Relaxed crystal structures

Al(OH)3 (P21/c), relaxed in r2SCAN+rVV10:
{"group": "P2_1/c", "cell": {"a": 4.814, "b": 8.611, "c": 5.038, "beta": 107.03}, "sites": [["Al", "4e", 0.027, 0.1659, 0.0431], ["O", "4e", 0.1781, 0.669, 0.188], ["O", "4e", 0.2297, 0.5177, 0.6941], ["O", "4e", 0.2593, 0.1971, 0.8094], ["H", "4e", 0.2245, 0.5399, 0.8821], ["H", "4e", 0.3853, 0.1162, 0.7764], ["H", "4e", 0.3868, 0.6805, 0.2539]]}

UO2(OH)2 (Pbca), relaxed in r2SCAN+rVV10:
{"group": "Pbca", "cell": {"a": 5.631, "b": 6.169, "c": 9.836}, "sites": [["U", "4a", 0, 0, 0], ["O", "8c", 0.146, 0.036, 0.1615], ["O", "8c", 0.1823, 0.1986, 0.4189], ["H", "8c", 0.1534, 0.1634, 0.323]]}

Be(OH)2 (P212121), relaxed in r2SCAN+rVV10:
{"group": "P2_12_12_1", "cell": {"a": 4.474, "b": 4.606, "c": 6.941}, "sites": [["Be", "4a", 0.0369, 0.1994, 0.1267], ["O", "4a", 0.1607, 0.9061, 0.2274], ["O", "4a", 0.1819, 0.6067, 0.5509], ["H", "4a", 0.1397, 0.0773, 0.7834], ["H", "4a", 0.2288, 0.402, 0.5705]]}

AlO(OH) (Cmc21), relaxed in r2SCAN+rVV10:
{"group": "Cmc2_1", "cell": {"a": 2.86, "b": 11.986, "c": 3.696}, "sites": [["Al", "4a", 0, 0.1811, 0], ["O", "4a", 0, 0.2089, 0.5005], ["O", "4a", 0, 0.4214, 0.496], ["H", "4a", 0, 0.479, 0.6886]]}

H5As3O10 (P-1), relaxed in r2SCAN+rVV10:
{"group": "P-1", "cell": {"a": 4.666, "b": 5.645, "c": 7.128, "alpha": 100.49, "beta": 98.02, "gamma": 100.67}, "sites": [["H", "1a", 0, 0, 0], ["H", "2i", 0.2205, 0.6654, 0.8937], ["H", "2i", 0.439, 0.301, 0.3294], ["As", "1f", 0.5, 0, 0.5], ["As", "2i", 0.1079, 0.2591, 0.7727], ["O", "2i", 0.0004, 0.794, 0.021], ["O", "2i", 0.1817, 0.7349, 0.3979], ["O", "2i", 0.3228, 0.5515, 0.8169], ["O", "2i", 0.3097, 0.1987, 0.3945], ["O", "2i", 0.334, 0.0633, 0.7229]]}

InO(OH) (Pmn21), relaxed in r2SCAN+rVV10:
{"group": "Pmn2_1", "cell": {"a": 3.284, "b": 4.583, "c": 5.279}, "sites": [["In", "2a", 0, 0.2273, 0], ["O", "2a", 0, 0.0227, 0.3618], ["O", "2a", 0, 0.4832, 0.6378], ["H", "2a", 0, 0.3037, 0.5219]]}

Y(OH)3 (P63/m), relaxed in r2SCAN+rVV10:
{"group": "P6_3/m", "cell": {"a": 6.237, "c": 3.526}, "sites": [["Y", "2c", "1/3", "2/3", 0.25], ["O", "6h", 0.3943, 0.0839, 0.25], ["H", "6h", 0.2744, 0.1383, 0.25]]}

YO(OH) (P21/m), relaxed in r2SCAN+rVV10:
{"group": "P2_1/m", "cell": {"a": 4.29, "b": 3.622, "c": 5.945, "beta": 108.95}, "sites": [["Y", "2e", 0.1679, 0.25, 0.3106], ["O", "2e", 0.7334, 0.25, 0.4483], ["O", "2e", 0.7482, 0.25, 0.9382], ["H", "2e", 0.5171, 0.25, 0.9207]]}

Zn(OH)2 (P212121), relaxed in r2SCAN+rVV10:
{"group": "P2_12_12_1", "cell": {"a": 4.79, "b": 5.054, "c": 8.496}, "sites": [["Zn", "4a", 0.072, 0.1463, 0.1238], ["O", "4a", 0.1145, 0.6157, 0.5796], ["O", "4a", 0.1782, 0.816, 0.2233], ["H", "4a", 0.0355, 0.1386, 0.8415], ["H", "4a", 0.2518, 0.6771, 0.153]]}

LiOH (P4/nmm), relaxed in r2SCAN+rVV10:
{"group": "P4/nmm", "origin": 2, "cell": {"a": 3.497, "c": 4.17}, "sites": [["Li", "2a", 0.75, 0.25, 0], ["O", "2c", 0.25, 0.25, 0.2028], ["H", "2c", 0.25, 0.25, 0.4332]]}

Sr(OH)2 (Pnma), relaxed in r2SCAN+rVV10:
{"group": "Pnma", "cell": {"a": 9.751, "b": 3.887, "c": 6.011}, "sites": [["Sr", "4c", 0.1605, 0.25, 0.1032], ["O", "4c", 0.3761, 0.25, 0.8728], ["O", "4c", 0.3931, 0.25, 0.3467], ["H", "4c", 0.4097, 0.25, 0.187], ["H", "4c", 0.4751, 0.25, 0.8721]]}
